Relaxed structures: Fm-3m TbTe(100) on Fm-3m NdSe(100)

1 cell of TbTe(100) on 1 of NdSe(100), with [01-1] along [011]; the film is strained by −3.1% and −3.1% in the plane and +0.6% along its normal. The learned potential PET-MAD placed the film on the substrate, for up to three pairs of terminations. DFT then relaxed up to 6 Å on each side of the interface, with the rest of the substrate held and the rest of the film rigid, and the same atoms of each slab alone.

The interface (4 Nd, 4 Se, 4 Tb and 4 Te atoms), relaxed in r2SCAN+rVV10:
16
Lattice="4.2116 0 0 0 4.2116 0 0 0 35.84" pbc="T T F"
Se 4.211 0.007 6.732
Nd 2.104 2.113 7.051
Nd 4.211 0.003 9.924
Se 2.106 2.109 9.964
Se 0.004 0 12.891
Nd 2.109 2.106 12.897
Se 2.114 2.102 15.836
Nd 0.008 4.208 15.862
Tb 2.117 2.101 18.637
Te 0.011 4.206 19.052
Te 2.119 2.099 21.923
Tb 0.013 4.205 22.158
Te 0.013 4.205 25.135
Tb 2.119 2.096 25.926
Tb 0.013 4.205 28.185
Te 2.119 2.101 29.039

The strained slab of Fm-3m TbTe(100) alone (4 Tb and 4 Te atoms), relaxed in r2SCAN+rVV10:
8
Lattice="4.2116 0 0 0 4.2116 0 0 0 24" pbc="T T F"
Te 0.008 4.205 6.848
Tb 2.113 2.1 7.658
Tb 0.007 4.206 9.998
Te 2.113 2.1 10.703
Te 0.005 4.21 13.277
Tb 2.111 2.101 14.068
Tb 0.005 4.21 16.327
Te 2.111 2.106 17.181
